Relaxed surfaces of AuMn2Ir (P4/nmm)

Miller indices refer to the conventional cell with roughly a = 2.7 Å, c = 15.3 Å. A slab's termination, or an adsorbate's site, needn't be the most stable one. Unless it was free, the lattice is the bulk crystal's, which may come from another functional.

A (001) slab (4 Au, 4 Ir and 8 Mn atoms), relaxed in r2SCAN:
16
Lattice="3.9987 0 0 0 4.0053 0 0 0 27.0536" pbc="T T F"
Au 2.999 0 7.18
Au 1 2.003 7.18
Mn 1 0 9.121
Mn 2.999 2.003 9.121
Ir 2.999 0 10.87
Ir 1 2.003 10.87
Mn 1 0 12.551
Mn 2.999 2.003 12.551
Mn 2.999 0 14.502
Mn 1 2.003 14.502
Ir 1 0 16.183
Ir 2.999 2.003 16.183
Mn 2.999 0 17.933
Mn 1 2.003 17.933
Au 1 0 19.874
Au 2.999 2.003 19.874

A (001) slab with H added as an adsorbate (16 Au, 1 H, 16 Ir and 32 Mn atoms), relaxed in r2SCAN with the first 32 atoms held:
65
Lattice="0 8.0107 0 -7.9974 -4.0053 0 0 0 27.0536" pbc="T T F"
Au -6.998 -2.003 5.93
Au -4.998 0 5.93
Au -1 0 5.93
Au -6.998 2.003 5.93
Au -2.999 2.003 5.93
Au -4.998 4.005 5.93
Au -1 4.005 5.93
Au -2.999 6.008 5.93
Mn -4.998 -2.003 7.871
Mn -6.998 0 7.871
Mn -2.999 0 7.871
Mn -4.998 2.003 7.871
Mn -1 2.003 7.871
Mn -6.998 4.005 7.871
Mn -2.999 4.005 7.871
Mn -1 6.008 7.871
Ir -6.998 -2.003 9.62
Ir -4.998 0 9.62
Ir -1 0 9.62
Ir -6.998 2.003 9.62
Ir -2.999 2.003 9.62
Ir -4.998 4.005 9.62
Ir -1 4.005 9.62
Ir -2.999 6.008 9.62
Mn -4.998 -2.003 11.301
Mn -6.998 0 11.301
Mn -2.999 0 11.301
Mn -4.998 2.003 11.301
Mn -1 2.003 11.301
Mn -6.998 4.005 11.301
Mn -2.999 4.005 11.301
Mn -1 6.008 11.301
Mn -7.004 -2.001 13.256
Mn -4.993 -0.002 13.256
Mn -1 -0.002 13.256
Mn -6.997 2.002 13.252
Mn -2.999 2.004 13.256
Mn -4.999 4.006 13.252
Mn -0.999 3.999 13.255
Mn -3 6.014 13.255
Ir -5.005 -2.005 14.936
Ir -6.992 0.002 14.936
Ir -2.997 0.004 14.943
Ir -5.002 2.001 14.935
Ir -1.002 1.998 14.943
Ir -6.995 4.007 14.935
Ir -3 4.012 14.932
Ir -0.999 6.001 14.932
Mn -7.011 -2 16.69
Mn -4.987 -0.004 16.69
Mn -1 -0.004 16.686
Mn -7.002 2.003 16.682
Mn -3 2.006 16.686
Mn -4.995 4.004 16.682
Mn -1.001 3.995 16.688
Mn -2.999 6.018 16.688
Au -4.998 -1.998 18.61
Au -7 -0.006 18.61
Au -5.01 2 18.616
Au -6.987 4.007 18.616
Au -3.008 4.01 18.613
Au -0.992 6.002 18.613
Au -3.009 -0.011 18.691
Au -0.991 2.012 18.693
H -2 1.001 19.779

A (001) slab with H added as an adsorbate (16 Au, 1 H, 16 Ir and 32 Mn atoms, net moment 0.1 μB), relaxed in r2SCAN with the first 32 atoms held:
65
Lattice="0 8.0107 0 -7.9974 -4.0053 0 0 0 27.0536" pbc="T T F"
Au -6.998 -2.003 5.93
Au -4.998 0 5.93
Au -1 0 5.93
Au -6.998 2.003 5.93
Au -2.999 2.003 5.93
Au -4.998 4.005 5.93
Au -1 4.005 5.93
Au -2.999 6.008 5.93
Mn -4.998 -2.003 7.871
Mn -6.998 0 7.871
Mn -2.999 0 7.871
Mn -4.998 2.003 7.871
Mn -1 2.003 7.871
Mn -6.998 4.005 7.871
Mn -2.999 4.005 7.871
Mn -1 6.008 7.871
Ir -6.998 -2.003 9.62
Ir -4.998 0 9.62
Ir -1 0 9.62
Ir -6.998 2.003 9.62
Ir -2.999 2.003 9.62
Ir -4.998 4.005 9.62
Ir -1 4.005 9.62
Ir -2.999 6.008 9.62
Mn -4.998 -2.003 11.301
Mn -6.998 0 11.301
Mn -2.999 0 11.301
Mn -4.998 2.003 11.301
Mn -1 2.003 11.301
Mn -6.998 4.005 11.301
Mn -2.999 4.005 11.301
Mn -1 6.008 11.301
Mn -6.998 -2.003 13.259
Mn -4.999 0 13.256
Mn -0.999 0 13.256
Mn -6.998 2.002 13.259
Mn -2.999 2.004 13.259
Mn -4.996 4.005 13.26
Mn -1.002 4.005 13.26
Mn -2.999 6.005 13.258
Ir -5.002 -1.999 14.939
Ir -7 -0.001 14.943
Ir -2.999 -0.001 14.937
Ir -5.002 1.999 14.94
Ir -0.996 1.999 14.94
Ir -6.995 4.005 14.943
Ir -2.999 4.005 14.94
Ir -0.996 6.012 14.939
Mn -6.998 -2.003 16.699
Mn -4.991 -0.001 16.694
Mn -1.007 -0.001 16.694
Mn -6.998 2.002 16.699
Mn -2.999 2.019 16.691
Mn -4.978 4.005 16.692
Mn -1.02 4.005 16.692
Mn -2.999 5.99 16.691
Au -5.001 -1.994 18.611
Au -7.016 -0.001 18.623
Au -2.999 0 18.618
Au -5.001 1.992 18.611
Au -0.997 1.992 18.611
Au -6.98 4.005 18.623
Au -0.997 6.017 18.611
Au -2.999 4.004 18.721
H -2.999 3.998 20.341

A (001) slab with O added as an adsorbate (16 Au, 16 Ir, 32 Mn and 1 O atoms, net moment 1.1 μB), relaxed in r2SCAN with the first 32 atoms held:
65
Lattice="0 8.0107 0 -7.9974 -4.0053 0 0 0 27.0536" pbc="T T F"
Au -6.998 -2.003 5.93
Au -4.998 0 5.93
Au -1 0 5.93
Au -6.998 2.003 5.93
Au -2.999 2.003 5.93
Au -4.998 4.005 5.93
Au -1 4.005 5.93
Au -2.999 6.008 5.93
Mn -4.998 -2.003 7.871
Mn -6.998 0 7.871
Mn -2.999 0 7.871
Mn -4.998 2.003 7.871
Mn -1 2.003 7.871
Mn -6.998 4.005 7.871
Mn -2.999 4.005 7.871
Mn -1 6.008 7.871
Ir -6.998 -2.003 9.62
Ir -4.998 0 9.62
Ir -1 0 9.62
Ir -6.998 2.003 9.62
Ir -2.999 2.003 9.62
Ir -4.998 4.005 9.62
Ir -1 4.005 9.62
Ir -2.999 6.008 9.62
Mn -4.998 -2.003 11.301
Mn -6.998 0 11.301
Mn -2.999 0 11.301
Mn -4.998 2.003 11.301
Mn -1 2.003 11.301
Mn -6.998 4.005 11.301
Mn -2.999 4.005 11.301
Mn -1 6.008 11.301
Mn -6.998 -2.003 13.249
Mn -5 -0.001 13.256
Mn -0.999 0.001 13.256
Mn -6.998 2.003 13.268
Mn -2.995 2.003 13.253
Mn -5 4.007 13.256
Mn -0.998 4.004 13.256
Mn -3.003 6.008 13.253
Ir -4.996 -2.003 14.942
Ir -6.998 -0.019 14.937
Ir -2.999 0 14.938
Ir -4.985 2.003 14.933
Ir -1.003 2.003 14.942
Ir -6.998 4.024 14.937
Ir -2.999 4.005 14.938
Ir -1.013 6.008 14.933
Mn -6.998 2.003 16.631
Mn -6.998 -2.003 16.742
Mn -5 -0.003 16.678
Mn -0.998 0.003 16.678
Mn -3.018 2.003 16.711
Mn -5 4.008 16.678
Mn -0.998 4.002 16.678
Mn -2.981 6.008 16.711
Au -4.969 -2.003 18.619
Au -6.998 -0.032 18.606
Au -2.999 0 18.62
Au -4.966 2.003 18.612
Au -1.029 2.003 18.619
Au -6.998 4.037 18.605
Au -2.999 4.005 18.62
Au -1.032 6.009 18.612
O -6.998 2 19.721

A (001) slab (16 Au, 16 Ir and 32 Mn atoms), relaxed in r2SCAN with the first 32 atoms held:
64
Lattice="0 8.0107 0 -7.9974 -4.0053 0 0 0 27.0536" pbc="T T F"
Au -6.998 -2.003 5.93
Au -4.998 0 5.93
Au -1 0 5.93
Au -6.998 2.003 5.93
Au -2.999 2.003 5.93
Au -4.998 4.005 5.93
Au -1 4.005 5.93
Au -2.999 6.008 5.93
Mn -4.998 -2.003 7.871
Mn -6.998 0 7.871
Mn -2.999 0 7.871
Mn -4.998 2.003 7.871
Mn -1 2.003 7.871
Mn -6.998 4.005 7.871
Mn -2.999 4.005 7.871
Mn -1 6.008 7.871
Ir -6.998 -2.003 9.62
Ir -4.998 0 9.62
Ir -1 0 9.62
Ir -6.998 2.003 9.62
Ir -2.999 2.003 9.62
Ir -4.998 4.005 9.62
Ir -1 4.005 9.62
Ir -2.999 6.008 9.62
Mn -4.998 -2.003 11.301
Mn -6.998 0 11.301
Mn -2.999 0 11.301
Mn -4.998 2.003 11.301
Mn -1 2.003 11.301
Mn -6.998 4.005 11.301
Mn -2.999 4.005 11.301
Mn -1 6.008 11.301
Mn -6.998 -2.003 13.255
Mn -4.998 0 13.255
Mn -1 0 13.255
Mn -6.998 2.003 13.255
Mn -2.999 2.003 13.255
Mn -4.998 4.005 13.255
Mn -1 4.005 13.255
Mn -2.999 6.008 13.255
Ir -4.998 -2.003 14.937
Ir -6.998 0 14.937
Ir -2.999 0 14.937
Ir -4.998 2.003 14.936
Ir -1 2.003 14.937
Ir -6.998 4.006 14.937
Ir -2.999 4.005 14.937
Ir -1 6.008 14.936
Mn -6.998 -2.003 16.687
Mn -4.999 0 16.686
Mn -1 0 16.686
Mn -6.998 2.003 16.685
Mn -3 2.003 16.686
Mn -4.998 4.005 16.686
Mn -1 4.005 16.686
Mn -2.998 6.008 16.686
Au -4.998 -2.003 18.622
Au -6.998 0.002 18.624
Au -2.999 0 18.622
Au -5.001 2.003 18.623
Au -1 2.003 18.622
Au -6.998 4.004 18.623
Au -2.999 4.005 18.622
Au -0.997 6.009 18.623
